Relaxed structures from a DFT study of an adlayer of Cp on Si-terminated NiSi2(111)

They can include metastable forms and reference structures, such as a clean host or a free molecule. Learned potentials proposed many of the starting structures, and made any amorphous part.

A slab (C10H10Ni48Si96), relaxed in rev-vdW-DF2 with the first 72 atoms held:
164
Lattice="13.3188 0 0 -6.6594 11.5344 0 0 0 30" pbc="T T F"
Si 2.22 0 6
Si 8.879 0 6
Si -1.11 1.922 6
Si 5.549 1.922 6
Si 2.22 3.845 6
Si 8.879 3.845 6
Si -1.11 5.767 6
Si 5.55 5.767 6
Si -4.44 7.69 6
Si 2.22 7.69 6
Si -1.11 9.612 6
Si 5.55 9.612 6
Ni 4.44 0 6.785
Ni 11.099 0 6.785
Ni 1.11 1.922 6.785
Ni 7.769 1.922 6.785
Ni -2.22 3.845 6.785
Ni 4.44 3.845 6.785
Ni 1.11 5.767 6.785
Ni 7.769 5.767 6.785
Ni -2.22 7.69 6.785
Ni 4.44 7.69 6.785
Ni -5.549 9.612 6.785
Ni 1.11 9.612 6.785
Si 0 0 7.57
Si 6.659 0 7.57
Si 3.33 1.922 7.57
Si 9.989 1.922 7.57
Si 0 3.845 7.57
Si 6.659 3.845 7.57
Si -3.33 5.767 7.57
Si 3.33 5.767 7.57
Si 0 7.69 7.57
Si 6.659 7.69 7.57
Si -3.33 9.612 7.57
Si 3.33 9.612 7.57
Si 4.44 0 9.139
Si 11.099 0 9.139
Si 1.11 1.922 9.139
Si 7.769 1.922 9.139
Si -2.22 3.845 9.139
Si 4.44 3.845 9.139
Si 1.11 5.767 9.139
Si 7.769 5.767 9.139
Si -2.22 7.69 9.139
Si 4.44 7.69 9.139
Si -5.549 9.612 9.139
Si 1.11 9.612 9.139
Ni 0 0 9.924
Ni 6.659 0 9.924
Ni 3.33 1.922 9.924
Ni 9.989 1.922 9.924
Ni 0 3.845 9.924
Ni 6.659 3.845 9.924
Ni -3.33 5.767 9.924
Ni 3.33 5.767 9.924
Ni 0 7.69 9.924
Ni 6.659 7.69 9.924
Ni -3.33 9.612 9.924
Ni 3.33 9.612 9.924
Si 2.22 0 10.709
Si 8.879 0 10.709
Si -1.11 1.922 10.709
Si 5.549 1.922 10.709
Si 2.22 3.845 10.709
Si 8.879 3.845 10.709
Si -1.11 5.767 10.709
Si 5.55 5.767 10.709
Si -4.44 7.69 10.709
Si 2.22 7.69 10.709
Si -1.11 9.612 10.709
Si 5.55 9.612 10.709
Si -0.004 0.014 12.289
Si 6.686 0.006 12.28
Si 3.328 1.904 12.272
Si 10.004 1.925 12.289
Si -0.005 3.836 12.274
Si 6.685 3.853 12.283
Si 3.338 5.796 12.283
Si 9.975 5.756 12.272
Si 0.022 7.711 12.283
Si 6.652 7.716 12.28
Si -3.335 9.638 12.283
Si 3.34 9.628 12.278
Ni 2.207 3.841 13.03
Ni -1.106 5.754 13.03
Ni 2.212 0.008 13.065
Ni 8.898 -0.001 13.077
Ni -1.104 1.932 13.105
Ni 5.564 1.901 13.052
Ni 8.891 3.841 13.065
Ni 5.577 5.795 13.073
Ni 2.234 7.713 13.062
Ni 8.854 7.692 13.052
Ni -1.099 9.649 13.074
Ni 5.54 9.628 13.077
Si 4.441 3.842 13.608
Si -2.223 7.689 13.608
Si 1.115 5.775 13.808
Si 4.421 0.015 13.909
Si 11.106 0.011 13.888
Si 1.118 1.922 13.899
Si 7.786 1.919 13.858
Si -2.223 3.851 13.899
Si 7.792 5.758 13.909
Si 4.443 7.703 13.888
Si 1.12 9.621 13.888
Si 7.759 9.624 13.858
Si 5.562 1.925 15.445
Si 2.244 3.858 15.415
Si -1.11 5.794 15.414
Si -4.442 7.701 15.445
Si 2.208 0.013 15.49
Si 8.903 0.003 15.471
Si -1.075 1.982 15.507
Si 8.897 3.841 15.49
Si 5.636 5.847 15.494
Si 2.234 7.713 15.486
Si 5.541 9.634 15.471
Si -1.083 9.726 15.494
Ni 4.509 3.929 15.785
Ni -2.181 7.791 15.785
Ni 1.116 5.777 16.082
Ni 11.126 0.045 16.2
Ni 4.406 0.067 16.243
Ni 7.78 1.905 16.153
Ni 1.172 1.968 16.228
Ni -2.21 3.921 16.228
Ni 7.845 5.771 16.242
Ni 4.446 7.703 16.209
Ni 1.119 9.623 16.209
Ni 7.75 9.612 16.153
Si 0.047 0.027 16.934
Si 9.99 1.976 16.934
Si 6.595 3.825 16.899
Si 0.035 3.904 16.941
Si 3.347 5.68 16.864
Si -0.083 7.66 16.863
Si -3.313 9.546 16.9
Si 3.341 9.63 16.94
Si 6.644 0.021 16.968
Si 3.458 2.147 16.981
Si -3.199 5.99 16.981
Si 6.686 7.686 16.968
C 4.086 3.26 18.497
C -2.549 7.09 18.497
C 5.637 3.491 18.631
C 3.513 4.72 18.614
C -0.997 7.322 18.614
C -3.122 8.549 18.632
H 2.494 4.744 19.029
H -0.467 6.45 19.028
H 6.163 2.622 19.059
H -4.137 8.571 19.06
H 3.783 2.749 19.436
C 5.71 4.729 19.45
C 4.541 5.407 19.439
H -2.839 6.572 19.435
C -0.914 8.556 19.439
C -2.084 9.23 19.45
H 6.629 5.071 19.928
H 4.375 6.379 19.907
H 0.011 8.896 19.908
H -2.247 10.197 19.929

A slab (C10H10Ni48Si96), relaxed in rev-vdW-DF2 with the first 72 atoms held:
164
Lattice="13.3188 0 0 -6.6594 11.5344 0 0 0 30" pbc="T T F"
Si 2.22 0 6
Si 8.879 0 6
Si -1.11 1.922 6
Si 5.549 1.922 6
Si 2.22 3.845 6
Si 8.879 3.845 6
Si -1.11 5.767 6
Si 5.55 5.767 6
Si -4.44 7.69 6
Si 2.22 7.69 6
Si -1.11 9.612 6
Si 5.55 9.612 6
Ni 4.44 0 6.785
Ni 11.099 0 6.785
Ni 1.11 1.922 6.785
Ni 7.769 1.922 6.785
Ni -2.22 3.845 6.785
Ni 4.44 3.845 6.785
Ni 1.11 5.767 6.785
Ni 7.769 5.767 6.785
Ni -2.22 7.69 6.785
Ni 4.44 7.69 6.785
Ni -5.549 9.612 6.785
Ni 1.11 9.612 6.785
Si 0 0 7.57
Si 6.659 0 7.57
Si 3.33 1.922 7.57
Si 9.989 1.922 7.57
Si 0 3.845 7.57
Si 6.659 3.845 7.57
Si -3.33 5.767 7.57
Si 3.33 5.767 7.57
Si 0 7.69 7.57
Si 6.659 7.69 7.57
Si -3.33 9.612 7.57
Si 3.33 9.612 7.57
Si 4.44 0 9.139
Si 11.099 0 9.139
Si 1.11 1.922 9.139
Si 7.769 1.922 9.139
Si -2.22 3.845 9.139
Si 4.44 3.845 9.139
Si 1.11 5.767 9.139
Si 7.769 5.767 9.139
Si -2.22 7.69 9.139
Si 4.44 7.69 9.139
Si -5.549 9.612 9.139
Si 1.11 9.612 9.139
Ni 0 0 9.924
Ni 6.659 0 9.924
Ni 3.33 1.922 9.924
Ni 9.989 1.922 9.924
Ni 0 3.845 9.924
Ni 6.659 3.845 9.924
Ni -3.33 5.767 9.924
Ni 3.33 5.767 9.924
Ni 0 7.69 9.924
Ni 6.659 7.69 9.924
Ni -3.33 9.612 9.924
Ni 3.33 9.612 9.924
Si 2.22 0 10.709
Si 8.879 0 10.709
Si -1.11 1.922 10.709
Si 5.549 1.922 10.709
Si 2.22 3.845 10.709
Si 8.879 3.845 10.709
Si -1.11 5.767 10.709
Si 5.55 5.767 10.709
Si -4.44 7.69 10.709
Si 2.22 7.69 10.709
Si -1.11 9.612 10.709
Si 5.55 9.612 10.709
Si 6.663 0.031 12.277
Si 3.358 1.941 12.284
Si 9.984 1.951 12.275
Si 0.005 3.877 12.277
Si 6.661 3.867 12.284
Si 3.356 5.778 12.284
Si 9.981 5.777 12.287
Si 0.006 7.677 12.277
Si 6.66 7.69 12.283
Si -3.334 9.605 12.274
Si 3.358 9.613 12.286
Si 6.661 11.522 12.278
Ni 12.195 1.936 13.03
Ni -1.122 9.617 13.031
Ni 8.905 0.03 13.056
Ni 5.566 1.944 13.065
Ni 2.238 3.879 13.07
Ni 8.866 3.858 13.079
Ni -1.115 5.776 13.055
Ni 5.555 5.776 13.101
Ni 2.238 7.672 13.071
Ni 8.865 7.694 13.079
Ni 5.564 9.606 13.071
Ni -4.414 11.521 13.055
Si 1.111 1.927 13.61
Si 1.113 9.622 13.612
Si 11.09 3.856 13.843
Si -2.229 7.689 13.844
Si 4.467 0.011 13.864
Si 11.126 0.002 13.865
Si 7.771 1.929 13.892
Si 4.452 3.848 13.904
Si 1.096 5.772 13.903
Si 7.766 5.773 13.889
Si 4.453 7.697 13.908
Si -5.548 9.615 13.896
Si 8.94 0.022 15.445
Si -1.082 1.946 15.412
Si -1.082 9.609 15.412
Si -4.381 11.533 15.446
Si 5.572 1.937 15.495
Si 8.865 3.837 15.472
Si 2.255 3.926 15.491
Si -1.131 5.775 15.472
Si 5.546 5.778 15.504
Si 2.255 7.626 15.492
Si -4.454 7.719 15.471
Si 5.572 9.615 15.498
Ni 1.18 1.983 15.788
Ni 1.181 9.571 15.791
Ni 11.086 3.84 16.137
Ni -2.232 7.713 16.137
Ni 11.185 0.033 16.174
Ni 7.787 1.882 16.221
Ni 4.444 3.848 16.227
Ni 1.065 5.775 16.23
Ni 7.77 5.778 16.2
Ni 4.442 7.705 16.233
Ni -5.533 9.671 16.227
Ni -2.135 11.521 16.172
Si 3.263 1.87 16.902
Si 10.031 1.911 16.933
Si 0.016 3.742 16.897
Si 6.673 3.82 16.947
Si -3.303 5.777 16.907
Si 0.016 7.81 16.892
Si -3.289 9.64 16.935
Si 3.266 9.685 16.902
Si 0.129 0.204 16.956
Si 3.3 5.775 17.004
Si 6.672 7.734 16.954
Si 0.13 11.351 16.955
C 0.757 1.286 18.493
C 0.755 10.267 18.492
C 2.308 1.521 18.633
C 0.18 2.743 18.627
C 0.179 8.81 18.624
C 2.305 10.033 18.634
H 2.835 0.648 19.048
H -0.841 2.761 19.038
H -0.843 8.79 19.032
H 2.832 10.906 19.048
H 0.456 0.761 19.425
H 0.452 10.79 19.424
C 2.374 2.748 19.469
C 1.203 3.419 19.466
C 1.201 8.134 19.465
C 2.372 8.807 19.47
H 3.291 3.085 19.956
H 1.031 4.382 19.951
H 1.028 7.173 19.951
H 3.287 8.47 19.959

A slab (C15H15Ni48Si96), relaxed in rev-vdW-DF2 with the first 72 atoms held:
174
Lattice="13.3188 0 0 -6.6594 11.5344 0 0 0 30" pbc="T T F"
Si 2.22 0 6
Si 8.879 0 6
Si -1.11 1.922 6
Si 5.549 1.922 6
Si 2.22 3.845 6
Si 8.879 3.845 6
Si -1.11 5.767 6
Si 5.55 5.767 6
Si -4.44 7.69 6
Si 2.22 7.69 6
Si -1.11 9.612 6
Si 5.55 9.612 6
Ni 4.44 0 6.785
Ni 11.099 0 6.785
Ni 1.11 1.922 6.785
Ni 7.769 1.922 6.785
Ni -2.22 3.845 6.785
Ni 4.44 3.845 6.785
Ni 1.11 5.767 6.785
Ni 7.769 5.767 6.785
Ni -2.22 7.69 6.785
Ni 4.44 7.69 6.785
Ni -5.549 9.612 6.785
Ni 1.11 9.612 6.785
Si 0 0 7.57
Si 6.659 0 7.57
Si 3.33 1.922 7.57
Si 9.989 1.922 7.57
Si 0 3.845 7.57
Si 6.659 3.845 7.57
Si -3.33 5.767 7.57
Si 3.33 5.767 7.57
Si 0 7.69 7.57
Si 6.659 7.69 7.57
Si -3.33 9.612 7.57
Si 3.33 9.612 7.57
Si 4.44 0 9.139
Si 11.099 0 9.139
Si 1.11 1.922 9.139
Si 7.769 1.922 9.139
Si -2.22 3.845 9.139
Si 4.44 3.845 9.139
Si 1.11 5.767 9.139
Si 7.769 5.767 9.139
Si -2.22 7.69 9.139
Si 4.44 7.69 9.139
Si -5.549 9.612 9.139
Si 1.11 9.612 9.139
Ni 0 0 9.924
Ni 6.659 0 9.924
Ni 3.33 1.922 9.924
Ni 9.989 1.922 9.924
Ni 0 3.845 9.924
Ni 6.659 3.845 9.924
Ni -3.33 5.767 9.924
Ni 3.33 5.767 9.924
Ni 0 7.69 9.924
Ni 6.659 7.69 9.924
Ni -3.33 9.612 9.924
Ni 3.33 9.612 9.924
Si 2.22 0 10.709
Si 8.879 0 10.709
Si -1.11 1.922 10.709
Si 5.549 1.922 10.709
Si 2.22 3.845 10.709
Si 8.879 3.845 10.709
Si -1.11 5.767 10.709
Si 5.55 5.767 10.709
Si -4.44 7.69 10.709
Si 2.22 7.69 10.709
Si -1.11 9.612 10.709
Si 5.55 9.612 10.709
Si 6.67 0.003 12.279
Si 3.339 1.941 12.277
Si 10.001 1.936 12.286
Si 0.001 3.861 12.285
Si 6.655 3.87 12.29
Si -3.326 5.77 12.285
Si 3.334 5.8 12.281
Si 0.024 7.703 12.29
Si 6.65 7.688 12.283
Si -3.33 9.62 12.28
Si 3.356 9.616 12.281
Si 6.659 11.527 12.287
Ni 5.532 1.925 13.047
Ni 8.856 7.685 13.049
Ni -4.416 11.528 13.047
Ni 2.251 11.524 13.048
Ni 12.196 1.93 13.056
Ni 2.229 3.885 13.051
Ni 8.893 3.871 13.061
Ni -1.095 5.761 13.057
Ni 5.536 5.771 13.067
Ni 2.231 7.718 13.068
Ni -1.098 9.643 13.052
Ni 5.569 9.607 13.07
Si 1.118 1.922 13.643
Si 7.766 1.925 13.643
Si -2.215 7.702 13.644
Si 4.444 0.006 13.928
Si 4.433 3.846 13.877
Si -2.216 3.852 13.92
Si 1.119 5.8 13.876
Si 7.747 5.765 13.877
Si 4.442 7.694 13.893
Si -5.535 9.612 13.879
Si 1.115 9.629 13.88
Si 4.463 11.523 13.876
Si 8.93 0.011 15.447
Si 2.205 3.897 15.447
Si 8.864 7.66 15.446
Si 2.246 0.026 15.467
Si 5.558 1.906 15.469
Si 12.162 1.932 15.508
Si 8.913 3.902 15.514
Si -1.078 5.729 15.509
Si 5.504 5.755 15.482
Si 2.236 7.758 15.482
Si -1.127 9.632 15.473
Si 5.601 9.587 15.483
Ni 1.056 1.961 15.818
Ni 7.829 1.974 15.818
Ni -2.204 7.632 15.82
Ni 4.389 3.803 16.177
Ni -2.213 3.852 16.238
Ni 1.123 5.845 16.174
Ni 7.713 5.75 16.175
Ni 4.447 7.699 16.203
Ni -5.469 9.598 16.178
Ni 1.101 9.697 16.181
Ni 4.499 11.506 16.175
Ni 4.444 0.008 16.262
Si 0.121 0.058 16.898
Si 6.652 3.73 16.905
Si 0.09 3.808 16.948
Si -3.328 5.87 16.941
Si -0.094 7.774 16.904
Si 6.76 0.196 17.003
Si 3.126 1.92 17.007
Si 9.913 1.883 16.95
Si 3.321 5.756 16.95
Si 6.692 7.699 16.954
Si -3.207 9.444 17.011
Si 3.325 9.644 16.956
C 7.398 1.284 18.533
C 1.86 1.926 18.535
C -2.587 8.336 18.536
C 0.884 0.7 18.642
C 6.828 2.744 18.647
C -1.037 8.101 18.648
C 8.948 1.517 18.677
C 0.88 3.149 18.679
C -3.159 6.877 18.672
H -5.286 11.332 19.042
H 9.476 0.643 19.09
H 5.803 2.771 19.051
H 1.369 4.042 19.098
H 9.14 6.853 19.086
H -0.502 8.971 19.06
H 7.091 0.771 19.471
C -0.219 1.232 19.483
H 2.454 1.915 19.475
C -0.216 2.583 19.508
C 9.01 2.744 19.512
C 7.844 3.426 19.49
C -2.126 6.204 19.5
C -0.953 6.873 19.481
H -2.879 8.852 19.477
H 12.353 0.595 19.959
H 9.921 3.07 20.016
H -0.959 3.204 20.009
H 7.668 4.389 19.972
H -2.296 5.246 19.994
H -0.029 6.541 19.958

A slab (C15H15Ni48Si96), relaxed in rev-vdW-DF2 with the first 72 atoms held:
174
Lattice="13.3188 0 0 -6.6594 11.5344 0 0 0 30" pbc="T T F"
Si 2.22 0 6
Si 8.879 0 6
Si -1.11 1.922 6
Si 5.549 1.922 6
Si 2.22 3.845 6
Si 8.879 3.845 6
Si -1.11 5.767 6
Si 5.55 5.767 6
Si -4.44 7.69 6
Si 2.22 7.69 6
Si -1.11 9.612 6
Si 5.55 9.612 6
Ni 4.44 0 6.785
Ni 11.099 0 6.785
Ni 1.11 1.922 6.785
Ni 7.769 1.922 6.785
Ni -2.22 3.845 6.785
Ni 4.44 3.845 6.785
Ni 1.11 5.767 6.785
Ni 7.769 5.767 6.785
Ni -2.22 7.69 6.785
Ni 4.44 7.69 6.785
Ni -5.549 9.612 6.785
Ni 1.11 9.612 6.785
Si 0 0 7.57
Si 6.659 0 7.57
Si 3.33 1.922 7.57
Si 9.989 1.922 7.57
Si 0 3.845 7.57
Si 6.659 3.845 7.57
Si -3.33 5.767 7.57
Si 3.33 5.767 7.57
Si 0 7.69 7.57
Si 6.659 7.69 7.57
Si -3.33 9.612 7.57
Si 3.33 9.612 7.57
Si 4.44 0 9.139
Si 11.099 0 9.139
Si 1.11 1.922 9.139
Si 7.769 1.922 9.139
Si -2.22 3.845 9.139
Si 4.44 3.845 9.139
Si 1.11 5.767 9.139
Si 7.769 5.767 9.139
Si -2.22 7.69 9.139
Si 4.44 7.69 9.139
Si -5.549 9.612 9.139
Si 1.11 9.612 9.139
Ni 0 0 9.924
Ni 6.659 0 9.924
Ni 3.33 1.922 9.924
Ni 9.989 1.922 9.924
Ni 0 3.845 9.924
Ni 6.659 3.845 9.924
Ni -3.33 5.767 9.924
Ni 3.33 5.767 9.924
Ni 0 7.69 9.924
Ni 6.659 7.69 9.924
Ni -3.33 9.612 9.924
Ni 3.33 9.612 9.924
Si 2.22 0 10.709
Si 8.879 0 10.709
Si -1.11 1.922 10.709
Si 5.549 1.922 10.709
Si 2.22 3.845 10.709
Si 8.879 3.845 10.709
Si -1.11 5.767 10.709
Si 5.55 5.767 10.709
Si -4.44 7.69 10.709
Si 2.22 7.69 10.709
Si -1.11 9.612 10.709
Si 5.55 9.612 10.709
Si -0.001 0.016 12.285
Si 6.672 0.021 12.275
Si 3.36 1.917 12.286
Si 9.973 1.939 12.29
Si 6.682 3.839 12.29
Si 0.004 3.865 12.275
Si 3.344 5.774 12.285
Si 9.983 5.757 12.283
Si 0.008 7.711 12.288
Si 6.675 7.703 12.275
Si -3.315 9.629 12.287
Si 3.31 9.636 12.286
Ni 2.245 3.859 13.027
Ni -1.098 5.761 13.047
Ni 8.868 7.696 13.047
Ni 5.549 9.642 13.027
Ni 8.865 0.009 13.066
Ni 5.564 1.915 13.066
Ni 12.184 1.955 13.051
Ni 8.886 3.856 13.099
Ni 5.591 5.762 13.051
Ni 2.202 7.695 13.062
Ni -1.086 9.653 13.078
Ni -4.425 11.521 13.062
Si 1.115 1.933 13.637
Si -2.22 7.689 13.649
Si 4.447 7.699 13.636
Si 11.085 0.021 13.831
Si 4.465 3.843 13.831
Si 4.443 0.011 13.916
Si 7.772 1.927 13.905
Si -2.223 3.866 13.928
Si 1.116 5.755 13.881
Si 7.79 5.775 13.928
Si 1.119 9.62 13.916
Si 7.755 9.611 13.881
Si 2.246 3.828 15.43
Si 5.521 9.627 15.429
Si 8.864 0.016 15.481
Si 5.571 1.917 15.481
Si -1.121 1.978 15.454
Si 8.889 3.863 15.528
Si -1.101 5.789 15.467
Si 5.602 5.786 15.454
Si -4.426 7.709 15.467
Si 2.16 7.657 15.516
Si -1.062 9.695 15.506
Si -4.438 11.467 15.516
Ni 1.138 1.871 15.814
Ni 4.38 7.689 15.814
Ni -2.167 7.781 15.823
Ni 11.089 0.044 16.105
Ni 4.482 3.858 16.105
Ni 4.417 0.019 16.236
Ni 7.771 1.927 16.216
Ni 1.123 5.69 16.184
Ni 1.137 9.602 16.236
Ni 7.696 9.585 16.184
Ni -2.194 3.902 16.26
Ni 7.805 5.818 16.26
Si 0 0.098 16.897
Si 3.247 1.992 16.9
Si 3.414 5.817 16.897
Si -0.08 7.629 16.943
Si -3.343 9.513 16.943
Si 3.431 9.575 16.9
Si 10.023 1.939 16.959
Si 0.121 3.672 17.014
Si 6.657 3.882 16.959
Si -3.211 5.974 17.002
Si 6.449 7.708 17.014
Si -0.005 11.527 17.002
C 0.748 2.549 18.526
C -2.583 7.062 18.538
C 5.163 7.689 18.526
C 0.201 1.075 18.641
C 2.3 2.34 18.637
C 4.16 6.479 18.641
C 4.206 8.929 18.637
C -1.034 7.289 18.684
C -3.159 8.516 18.684
H 12.506 1.036 19.073
H 2.823 3.214 19.055
H 4.633 5.582 19.073
H -0.51 6.412 19.094
H -4.181 8.532 19.095
H 4.703 9.819 19.055
C 1.25 0.404 19.453
C 2.405 1.104 19.455
H 0.444 3.045 19.474
H -2.889 6.53 19.464
C 3.054 7.052 19.454
H 5.745 7.674 19.474
C 3.083 8.403 19.455
C -0.965 8.511 19.523
C -2.135 9.186 19.523
H 3.336 0.787 19.928
H 2.284 6.439 19.927
H 2.343 9.051 19.927
H -5.555 10.965 19.927
H -0.05 8.846 20.012
H -2.302 10.147 20.012

A slab (C15H15Ni48Si96), relaxed in rev-vdW-DF2 with the first 72 atoms held:
174
Lattice="13.3188 0 0 -6.6594 11.5344 0 0 0 30" pbc="T T F"
Si 2.22 0 6
Si 8.879 0 6
Si -1.11 1.922 6
Si 5.549 1.922 6
Si 2.22 3.845 6
Si 8.879 3.845 6
Si -1.11 5.767 6
Si 5.55 5.767 6
Si -4.44 7.69 6
Si 2.22 7.69 6
Si -1.11 9.612 6
Si 5.55 9.612 6
Ni 4.44 0 6.785
Ni 11.099 0 6.785
Ni 1.11 1.922 6.785
Ni 7.769 1.922 6.785
Ni -2.22 3.845 6.785
Ni 4.44 3.845 6.785
Ni 1.11 5.767 6.785
Ni 7.769 5.767 6.785
Ni -2.22 7.69 6.785
Ni 4.44 7.69 6.785
Ni -5.549 9.612 6.785
Ni 1.11 9.612 6.785
Si 0 0 7.57
Si 6.659 0 7.57
Si 3.33 1.922 7.57
Si 9.989 1.922 7.57
Si 0 3.845 7.57
Si 6.659 3.845 7.57
Si -3.33 5.767 7.57
Si 3.33 5.767 7.57
Si 0 7.69 7.57
Si 6.659 7.69 7.57
Si -3.33 9.612 7.57
Si 3.33 9.612 7.57
Si 4.44 0 9.139
Si 11.099 0 9.139
Si 1.11 1.922 9.139
Si 7.769 1.922 9.139
Si -2.22 3.845 9.139
Si 4.44 3.845 9.139
Si 1.11 5.767 9.139
Si 7.769 5.767 9.139
Si -2.22 7.69 9.139
Si 4.44 7.69 9.139
Si -5.549 9.612 9.139
Si 1.11 9.612 9.139
Ni 0 0 9.924
Ni 6.659 0 9.924
Ni 3.33 1.922 9.924
Ni 9.989 1.922 9.924
Ni 0 3.845 9.924
Ni 6.659 3.845 9.924
Ni -3.33 5.767 9.924
Ni 3.33 5.767 9.924
Ni 0 7.69 9.924
Ni 6.659 7.69 9.924
Ni -3.33 9.612 9.924
Ni 3.33 9.612 9.924
Si 2.22 0 10.709
Si 8.879 0 10.709
Si -1.11 1.922 10.709
Si 5.549 1.922 10.709
Si 2.22 3.845 10.709
Si 8.879 3.845 10.709
Si -1.11 5.767 10.709
Si 5.55 5.767 10.709
Si -4.44 7.69 10.709
Si 2.22 7.69 10.709
Si -1.11 9.612 10.709
Si 5.55 9.612 10.709
Si 0.02 0.006 12.284
Si 3.334 1.922 12.285
Si 9.996 1.949 12.284
Si -0.01 3.889 12.276
Si 6.68 3.864 12.283
Si -3.309 5.802 12.293
Si 3.326 5.787 12.284
Si -0.014 7.703 12.294
Si 6.703 7.703 12.276
Si -3.31 9.606 12.294
Si 3.328 9.616 12.286
Si -0.011 11.515 12.274
Ni 5.542 1.913 13.026
Ni -1.117 1.955 13.026
Ni 2.213 3.88 13.031
Ni 5.583 5.777 13.026
Ni 5.584 9.624 13.031
Ni 2.215 11.522 13.027
Ni 8.908 3.894 13.081
Ni -1.104 5.782 13.096
Ni -4.429 7.702 13.096
Ni 2.186 7.701 13.081
Ni -1.105 9.621 13.101
Ni -4.411 11.51 13.081
Si 1.111 1.937 13.639
Si 7.77 1.923 13.634
Si 4.453 7.697 13.639
Si 11.105 0.008 13.792
Si 4.444 3.854 13.792
Si -2.205 3.865 13.921
Si 1.101 5.775 13.923
Si 7.78 5.789 13.921
Si -2.215 7.697 13.931
Si -5.538 9.607 13.923
Si 1.102 9.623 13.926
Si -2.205 11.533 13.926
Si 8.878 0.018 15.434
Si -1.092 1.943 15.434
Si 5.567 1.93 15.434
Si 2.22 3.855 15.436
Si 5.559 5.793 15.434
Si 5.559 9.617 15.437
Si 8.928 3.928 15.514
Si -1.102 5.783 15.526
Si -4.429 7.704 15.525
Si 2.149 7.702 15.517
Si -1.102 9.626 15.527
Si -4.393 11.479 15.517
Ni 1.157 1.871 15.817
Ni 7.816 2.002 15.81
Ni 4.372 7.704 15.816
Ni 11.107 0.015 16.05
Ni 4.449 3.858 16.05
Ni -2.175 3.834 16.249
Ni 7.738 5.801 16.249
Ni -2.211 7.705 16.237
Ni 4.484 0.041 16.255
Ni 1.121 5.735 16.252
Ni 7.737 9.605 16.253
Ni 1.123 9.67 16.255
Si -0.012 0.119 16.907
Si 9.915 1.868 16.907
Si 3.256 2.006 16.909
Si 6.65 3.753 16.907
Si 3.439 5.815 16.906
Si 3.44 9.59 16.909
Si 6.779 0.206 17
Si 0.118 3.671 16.998
Si 9.984 5.758 17.003
Si 0.035 7.704 17.013
Si 6.45 7.705 16.998
Si -3.333 9.649 17.013
C 7.412 1.303 18.526
C 0.748 2.575 18.524
C 5.186 7.702 18.524
C 0.176 1.117 18.651
C 8.962 1.534 18.652
C 2.297 2.347 18.653
C 6.838 2.761 18.652
C 4.21 6.477 18.65
C 4.213 8.929 18.653
H 9.486 0.664 19.08
H 12.478 1.096 19.076
H 5.822 2.78 19.08
H 2.821 3.219 19.077
H 4.701 5.587 19.077
H 4.706 9.819 19.078
C 1.208 0.434 19.472
H 7.114 0.786 19.464
C 2.377 1.112 19.473
C 9.04 2.772 19.47
H 0.446 3.093 19.46
C 7.87 3.447 19.47
C 3.102 7.029 19.471
H 5.785 7.7 19.46
C 3.104 8.38 19.473
H 3.299 0.765 19.942
H 9.963 3.12 19.937
H 7.711 4.421 19.936
H 2.338 6.405 19.939
H 2.342 9.006 19.941
H -5.61 10.995 19.941
